Relaxed point defects in SnSe (R3m)

Each is one defect in a periodic cell, named by the atoms that it adds and removes. Nearby atoms may have rearranged, and its site needn't be the most stable one. Unless it was free, the lattice is the bulk crystal's, which may come from another functional.

One Se vacancy (Se24Sn25, charge +2), relaxed in r2SCAN+rVV10:
49
Lattice="0 0 -10.4941 10.5599 6.0967 -3.498 0 -12.1935 -3.498" pbc="T T T"
Sn 8.409 -4.885 -14.052
Sn 10.534 -1.28 -14.1
Se 4.076 -2.339 -12.498
Se 0.028 -9.704 -12.353
Se 2.141 -6.08 -12.351
Se 6.353 -6.069 -12.361
Se 8.455 -2.395 -12.358
Se 6.357 1.25 -12.356
Se 8.418 4.86 -12.346
Sn 6.376 3.682 -10.657
Sn 4.187 -7.3 -10.577
Sn 8.446 -7.311 -10.627
Sn 2.097 -3.664 -10.574
Sn 10.53 -3.654 -10.587
Sn 4.204 -0.014 -10.575
Sn 8.39 -0.015 -10.573
Sn 10.528 3.623 -10.554
Sn 6.344 -3.704 -10.532
Se 2.141 -8.508 -8.866
Se 4.252 -4.868 -8.858
Se 2.173 -1.222 -8.86
Se 8.483 2.441 -8.865
Se 8.444 -4.839 -8.849
Se 6.366 -1.207 -8.849
Se 0.036 -4.675 -8.718
Se 4.054 2.341 -8.698
Sn 2.12 -6.108 -7.098
Sn 6.311 -6.113 -7.095
Sn 10.53 -6.109 -7.075
Sn 4.158 -2.423 -7.109
Sn 8.433 -2.447 -7.077
Sn 2.131 1.23 -7.088
Sn 6.327 1.176 -7.077
Sn 10.527 1.251 -7.041
Se 0.017 -7.495 -5.504
Se 6.54 3.773 -5.503
Se 4.258 -7.319 -5.36
Se 2.15 -3.678 -5.362
Se 4.268 0.01 -5.37
Se 8.47 0.016 -5.357
Se 6.534 -3.728 -5.219
Sn 2.089 -8.543 -3.581
Sn 4.177 -4.921 -3.578
Sn 2.096 -1.245 -3.586
Sn 6.334 -1.2 -3.602
Sn 8.418 2.423 -3.592
Sn 4.166 2.405 -3.539
Se 0.035 -2.462 -1.856
Se 2.171 1.25 -1.857

One Se vacancy (Se24Sn25, charge -2), relaxed in r2SCAN+rVV10:
49
Lattice="0 0 -10.4941 10.5599 6.0967 -3.498 0 -12.1935 -3.498" pbc="T T T"
Se 8.325 -7.383 -15.827
Sn 6.369 -8.512 -14.202
Sn 8.582 -4.949 -13.663
Se 6.338 -6.041 -12.427
Se 4.272 -2.433 -12.356
Se 6.398 1.263 -12.398
Se 0.116 -9.7 -12.33
Se 2.125 -6.032 -12.314
Se 8.463 -2.433 -12.347
Se 4.095 -9.825 -12.203
Sn 10.289 -4.088 -10.905
Sn 2.114 -10.963 -10.675
Sn 0.045 -7.226 -10.559
Sn 2.087 -3.65 -10.594
Sn 6.233 -3.645 -10.595
Sn 4.098 -0.027 -10.592
Sn 8.502 0.029 -10.563
Sn 4.163 -7.319 -10.523
Se 2.191 -8.419 -8.896
Se 8.559 -4.879 -8.908
Se 4.203 -4.834 -8.882
Se 8.5 2.414 -8.926
Se 0.032 -4.831 -8.814
Se 6.396 -1.242 -8.818
Se 2.228 -1.149 -8.841
Sn 8.813 5.081 -7.364
Sn 2.023 -6.095 -7.105
Sn 8.43 -2.469 -7.108
Sn 4.324 -2.445 -7.063
Sn 10.521 1.117 -7.099
Sn 6.304 -6.17 -7.022
Sn 6.301 1.165 -7.024
Sn -0.001 -2.275 -6.647
Se 0.029 -7.281 -5.364
Se 4.286 -7.292 -5.394
Se 2.123 -3.656 -5.362
Se 4.374 0.006 -5.392
Se 8.474 -0.038 -5.384
Se 6.4 -3.657 -5.313
Se 6.27 3.62 -5.259
Se 2.055 -10.999 -5.2
Sn 1.6 -1.24 -3.921
Sn 2.026 -8.625 -3.597
Sn 4.275 -4.845 -3.558
Sn 6.297 -1.292 -3.609
Sn 4.261 2.459 -3.624
Sn 8.369 2.447 -3.525
Se 0.063 -2.341 -1.92
Sn 0.063 0.036 -0.105

One Se vacancy (Se24Sn25, charge +1, atomic moments summing to 0.5 μB), relaxed in r2SCAN+rVV10:
49
Lattice="0 0 -10.4941 10.5599 6.0967 -3.498 0 -12.1935 -3.498" pbc="T T T"
Sn 6.32 -8.543 -14.115
Sn 10.541 -1.267 -14.083
Sn 8.437 -4.913 -14.041
Se 4.128 -2.37 -12.461
Se 0.056 -9.725 -12.353
Se 6.336 -6.061 -12.359
Se 8.473 -2.419 -12.357
Se 6.351 1.269 -12.356
Se 8.422 4.862 -12.372
Se 2.139 -6.073 -12.343
Sn 2.08 -10.991 -10.58
Sn 4.182 -7.3 -10.585
Sn 2.1 -3.67 -10.58
Sn 6.327 -3.695 -10.571
Sn 10.547 -3.692 -10.61
Sn 4.208 -0.007 -10.574
Sn 8.404 -0.021 -10.574
Sn 10.518 3.665 -10.542
Se 2.137 -8.498 -8.865
Se 4.244 -4.864 -8.867
Se 8.446 -4.861 -8.853
Se 2.171 -1.188 -8.857
Se 8.481 2.421 -8.864
Se 6.369 -1.209 -8.84
Se 4.113 2.372 -8.751
Se 0.038 -4.739 -8.75
Sn 2.112 -6.106 -7.093
Sn 6.314 -6.113 -7.091
Sn 4.176 -2.429 -7.087
Sn 8.429 -2.442 -7.077
Sn 6.329 1.175 -7.083
Sn 10.527 1.234 -7.073
Sn 8.481 4.897 -7.117
Se 0.015 -7.432 -5.464
Se 6.485 3.744 -5.451
Se 4.27 -7.331 -5.358
Se 2.139 -3.651 -5.361
Se 4.273 0.002 -5.37
Se 8.469 0.01 -5.366
Se 6.478 -3.695 -5.252
Sn 2.099 -8.544 -3.575
Sn 4.181 -4.903 -3.576
Sn 2.073 -1.218 -3.609
Sn 6.33 -1.213 -3.598
Sn 8.42 2.428 -3.594
Sn 10.529 6.08 -3.584
Sn 4.194 2.422 -3.544
Se 0.016 -2.447 -1.859
Se 2.173 1.254 -1.834

One Sn vacancy (Se25Sn24, charge -2), relaxed in r2SCAN+rVV10:
49
Lattice="0 0 -10.4941 10.5599 6.0967 -3.498 0 -12.1935 -3.498" pbc="T T T"
Sn 8.441 -4.939 -14.119
Sn 10.533 -1.306 -14.126
Se 2.159 -6.076 -12.354
Se 6.365 -6.092 -12.358
Se 4.199 -2.406 -12.381
Se 8.472 -2.438 -12.363
Se 6.379 1.217 -12.359
Se 0.034 -9.713 -12.338
Se 8.432 4.864 -12.327
Sn 4.207 -7.351 -10.586
Sn 2.066 -3.624 -10.588
Sn 4.161 -0.032 -10.569
Sn 8.424 -0.019 -10.592
Sn 6.4 3.692 -10.643
Sn 10.504 3.683 -10.62
Sn 6.385 -3.711 -10.535
Sn 10.526 -3.703 -10.548
Se 2.143 -8.528 -8.856
Se 4.234 -4.886 -8.856
Se 8.436 -4.856 -8.878
Se 6.382 -1.193 -8.855
Se 8.466 2.454 -8.861
Se 0.041 -4.807 -8.837
Se 2.167 -1.217 -8.841
Se 4.198 2.417 -8.836
Sn 2.091 -6.111 -7.08
Sn 6.363 -6.104 -7.075
Sn 8.453 -2.496 -7.085
Sn 4.136 -2.423 -7.133
Sn 2.079 1.2 -7.114
Sn 6.302 1.221 -7.087
Sn 8.454 4.88 -7.063
Sn 10.539 1.285 -7.034
Se 0.018 -7.358 -5.38
Se 4.247 -7.281 -5.365
Se 2.128 -3.645 -5.368
Se 0.025 0.012 -5.36
Se 4.246 0.016 -5.356
Se 8.449 0.008 -5.36
Se 6.41 3.699 -5.374
Se 6.417 -3.662 -5.337
Sn 2.048 -8.577 -3.568
Sn 4.195 -4.887 -3.592
Sn 2.063 -1.227 -3.553
Sn 6.314 -1.232 -3.583
Sn 8.462 2.471 -3.584
Sn 4.141 2.389 -3.539
Se 0.013 -2.465 -1.877
Se 2.133 1.228 -1.866

One interstitial Se atom (Se26Sn25, charge -2), relaxed in r2SCAN+rVV10:
51
Lattice="0 0 -10.4941 10.5599 6.0967 -3.498 0 -12.1935 -3.498" pbc="T T T"
Se 10.538 -3.551 -15.903
Sn 8.512 -4.87 -14.051
Sn 10.431 -1.163 -14.044
Se 1.997 -6.15 -12.358
Se 6.532 -6.124 -12.434
Se 6.372 1.152 -12.402
Se 4.22 -2.519 -12.268
Se 10.526 1.273 -12.268
Se 8.67 5.004 -12.304
Se 8.396 -2.431 -12.206
Sn 4.351 -7.303 -10.832
Sn 6.411 3.699 -10.799
Sn 4.219 -0.035 -10.651
Sn 2.11 -3.69 -10.561
Sn 8.396 0.046 -10.615
Sn 6.301 -3.71 -10.517
Sn 10.472 -3.569 -10.539
Se 4.448 2.566 -9.3
Se 2.196 -1.291 -8.907
Se 6.233 -1.296 -8.859
Se 8.525 2.621 -8.937
Se 4.239 -5.04 -8.814
Se 10.492 -1.186 -8.772
Se 1.696 -8.361 -8.652
Se 8.394 -4.802 -8.705
Sn 6.416 1.319 -7.335
Sn 1.969 1.138 -7.193
Sn 2.034 -6.108 -7.072
Sn 6.389 -6.076 -7.111
Sn 0.042 -2.388 -7.055
Sn 8.42 -2.427 -7.063
Sn 8.58 4.952 -7.058
Sn 4.21 -2.577 -7.05
Sn 10.5 1.211 -7.02
Se 4.186 2.411 -6.207
Se 4.185 -7.255 -5.407
Se 6.368 -3.717 -5.274
Se 0.148 0.084 -5.339
Se 8.314 0.091 -5.318
Se 6.737 3.887 -5.348
Se 2.093 -3.712 -5.211
Se 4.168 -0.45 -5.148
Sn 2.081 -8.525 -3.656
Sn 4.239 -4.95 -3.619
Sn 6.29 -1.285 -3.573
Sn 8.493 2.472 -3.612
Sn 2.145 -1.345 -3.543
Sn 4.083 2.353 -3.471
Se 2.062 1.187 -1.817
Se 0.039 -2.527 -1.708
Sn 0.02 0.012 -0.083

One interstitial Sn atom (Se25Sn26, charge +2), loosely relaxed in r2SCAN+rVV10:
51
Lattice="0 0 -10.4941 10.5599 6.0967 -3.498 0 -12.1935 -3.498" pbc="T T T"
Se 10.546 -3.659 -15.797
Sn 8.433 -4.852 -14.118
Sn 10.523 -1.253 -14.02
Se 4.229 -2.522 -12.381
Se 8.529 4.923 -12.378
Se 2.15 -6.088 -12.331
Se 6.333 -6.071 -12.293
Se 8.467 -2.476 -12.317
Se 6.311 1.261 -12.334
Sn 4.243 -6.919 -10.73
Sn 2.063 -3.673 -10.582
Sn 6.345 -3.658 -10.61
Sn 10.538 -3.634 -10.596
Sn 4.223 -0.011 -10.617
Sn 8.486 -0.045 -10.598
Sn 6.3 3.637 -10.614
Se 4.195 2.421 -9.205
Se 4.264 -4.921 -8.893
Se 10.493 -1.176 -8.883
Se 1.825 -8.396 -8.75
Se 8.423 -4.867 -8.788
Se 0.072 -4.837 -8.777
Se 2.106 -1.232 -8.802
Se 6.365 -1.194 -8.834
Se 8.471 2.421 -8.795
Sn 1.773 1.025 -7.21
Sn 6.697 1.03 -7.235
Sn 2.055 -6.112 -7.082
Sn 6.382 -6.068 -7.087
Sn 0.019 -2.464 -7.123
Sn 8.411 -2.478 -7.087
Sn 4.177 -2.457 -7.027
Sn 8.461 4.884 -7.005
Sn 4.252 2.443 -6.254
Se 0.069 0.038 -5.413
Se 8.434 0.053 -5.395
Se 4.249 -7.36 -5.337
Se 2.092 -3.626 -5.322
Se 6.41 -3.619 -5.279
Se 4.203 -0.324 -5.251
Se 10.558 3.628 -5.29
Se 6.661 3.844 -5.236
Sn 2.102 -8.533 -3.618
Sn 0.01 -4.873 -3.616
Sn 4.205 -4.826 -3.598
Sn 2.122 -1.252 -3.6
Sn 6.296 -1.263 -3.585
Sn 8.497 2.463 -3.591
Sn 10.456 6.037 -3.618
Sn 4.216 2.435 -3.207
Se 2.151 1.239 -1.881

Se in place of one Sn atom (Se26Sn24, charge +1, atomic moments summing to 0.7 μB), loosely relaxed in r2SCAN+rVV10:
50
Lattice="0 0 -10.4941 10.5599 6.0967 -3.498 0 -12.1935 -3.498" pbc="T T T"
Se 10.531 -3.422 -15.763
Sn 8.454 -4.8 -14.056
Sn 10.522 -1.223 -14.066
Se 10.299 5.94 -13.857
Se 2.19 -6.122 -12.396
Se 4.188 -2.37 -12.409
Se 8.468 -2.368 -12.371
Se 6.38 1.195 -12.363
Se 8.712 5.027 -12.413
Se 6.431 -6.115 -12.322
Sn 4.212 -7.337 -10.595
Sn 2.064 -3.7 -10.573
Sn 6.318 -3.678 -10.561
Sn 4.156 -0.048 -10.626
Sn 8.386 -0.008 -10.584
Sn 6.27 3.614 -10.554
Sn 10.537 -3.692 -10.539
Se 2.162 -8.569 -8.9
Se 8.312 -4.694 -8.91
Se 6.358 -1.148 -8.898
Se 4.365 2.514 -8.943
Se 4.358 -4.917 -8.825
Se 0.034 -4.744 -8.84
Se 2.308 -1.37 -8.77
Se 8.484 2.525 -8.822
Sn 2.049 -6.17 -7.061
Sn 6.304 -6.097 -7.102
Sn 0.076 -2.479 -7.061
Sn 4.204 -2.477 -7.071
Sn 8.392 -2.466 -7.079
Sn 2.003 1.151 -7.065
Sn 6.315 1.211 -7.096
Sn 10.539 1.206 -7.064
Sn 8.427 4.862 -7.075
Se 0.049 -7.389 -5.413
Se 4.23 -7.275 -5.369
Se 2.187 -3.684 -5.376
Se 0.064 0.033 -5.386
Se 4.227 0.05 -5.401
Se 6.388 3.682 -5.388
Se 6.473 -3.702 -5.343
Se 8.485 0.129 -5.326
Sn 2.042 -8.576 -3.631
Sn 4.19 -4.936 -3.587
Sn 6.245 -1.244 -3.565
Sn 4.138 2.383 -3.602
Sn 8.437 2.403 -3.601
Sn 2.074 -1.226 -3.543
Se 0.094 -2.655 -1.914
Se 2.089 1.2 -1.878

Sn in place of one Se atom (Se24Sn26, charge -2), loosely relaxed in r2SCAN+rVV10:
50
Lattice="0 0 -10.4941 10.5599 6.0967 -3.498 0 -12.1935 -3.498" pbc="T T T"
Sn 6.318 -8.544 -14.071
Sn 10.546 -1.219 -14.059
Sn 8.477 -4.917 -14.041
Se 0.018 -9.741 -12.366
Se 2.141 -6.081 -12.351
Se 6.335 -6.073 -12.357
Se 8.487 -2.432 -12.356
Se 6.371 1.226 -12.355
Se 8.49 4.901 -12.403
Se 4.29 -2.429 -12.318
Sn 4.206 -7.331 -10.576
Sn 2.081 -3.658 -10.586
Sn 6.295 -3.672 -10.602
Sn 10.526 -3.738 -10.606
Sn 4.181 -0.004 -10.575
Sn 8.443 -0.008 -10.589
Sn 2.017 -11.026 -10.543
Sn 10.539 3.705 -10.547
Se 0.013 -4.902 -8.892
Se 4.251 -4.856 -8.87
Se 2.134 -1.213 -8.866
Se 6.362 -1.203 -8.85
Se 8.469 2.424 -8.861
Se 4.339 2.503 -8.923
Se 2.141 -8.49 -8.847
Se 8.471 -4.868 -8.845
Sn 10.548 6.089 -8.838
Sn 8.533 4.926 -7.157
Sn 4.222 -9.753 -7.109
Sn 2.07 -6.107 -7.073
Sn 6.324 -6.125 -7.092
Sn 10.546 -6.103 -7.093
Sn 8.428 -2.465 -7.083
Sn 4.221 -2.448 -7.064
Sn 6.317 1.214 -7.08
Sn 10.532 1.198 -7.103
Se 4.245 -7.29 -5.358
Se 2.135 -3.631 -5.361
Se 6.324 -3.635 -5.396
Se 8.479 0.011 -5.37
Se 0.043 -7.264 -5.323
Se 4.279 0.001 -5.35
Se 6.272 3.621 -5.286
Sn 2.086 -8.568 -3.575
Sn 4.21 -4.875 -3.591
Sn 2.027 -1.208 -3.61
Sn 6.307 -1.247 -3.579
Sn 8.419 2.447 -3.595
Se 0.02 -2.424 -1.848
Se 2.122 1.225 -1.814

Sn in place of one Se atom (Se24Sn26, charge -1, atomic moments summing to 0.6 μB), loosely relaxed in r2SCAN+rVV10:
50
Lattice="0 0 -10.4941 10.5599 6.0967 -3.498 0 -12.1935 -3.498" pbc="T T T"
Sn 6.314 -8.547 -14.067
Sn 8.457 -4.895 -14.037
Se 0.025 -9.741 -12.356
Se 6.338 -6.067 -12.366
Se 8.492 -2.439 -12.361
Se 6.375 1.216 -12.353
Se 8.489 4.901 -12.423
Se 2.133 -6.07 -12.345
Se 4.273 -2.411 -12.331
Sn 0.009 -7.311 -10.572
Sn 4.206 -7.326 -10.58
Sn 2.083 -3.658 -10.585
Sn 6.283 -3.68 -10.593
Sn 10.503 -3.715 -10.606
Sn 4.187 0.002 -10.576
Sn 8.433 -0.008 -10.586
Sn 2.037 -11.015 -10.549
Sn 10.547 3.678 -10.542
Se 0.006 -4.881 -8.879
Se 8.467 -4.864 -8.856
Se 4.242 -4.845 -8.87
Se 2.138 -1.206 -8.857
Se 8.475 2.425 -8.869
Se 4.335 2.501 -8.907
Se 2.143 -8.495 -8.846
Se 6.369 -1.215 -8.845
Sn 10.555 6.094 -8.847
Sn 4.228 -9.751 -7.103
Sn 2.08 -6.115 -7.075
Sn 6.32 -6.129 -7.09
Sn 8.431 -2.462 -7.082
Sn 4.235 -2.432 -7.075
Sn 6.321 1.211 -7.082
Sn 10.516 1.189 -7.094
Sn 8.509 4.912 -7.143
Se 4.239 -7.281 -5.355
Se 6.338 -3.652 -5.382
Se 2.132 -3.622 -5.366
Se 8.485 -0.001 -5.37
Se 0.05 -7.286 -5.335
Se 4.275 0.006 -5.348
Se 6.271 3.621 -5.299
Sn 2.094 -8.567 -3.578
Sn 4.206 -4.885 -3.588
Sn 2.035 -1.241 -3.609
Sn 6.306 -1.237 -3.58
Sn 8.412 2.444 -3.593
Sn 10.547 6.09 -3.597
Se 0.022 -2.428 -1.86
Se 2.127 1.228 -1.798
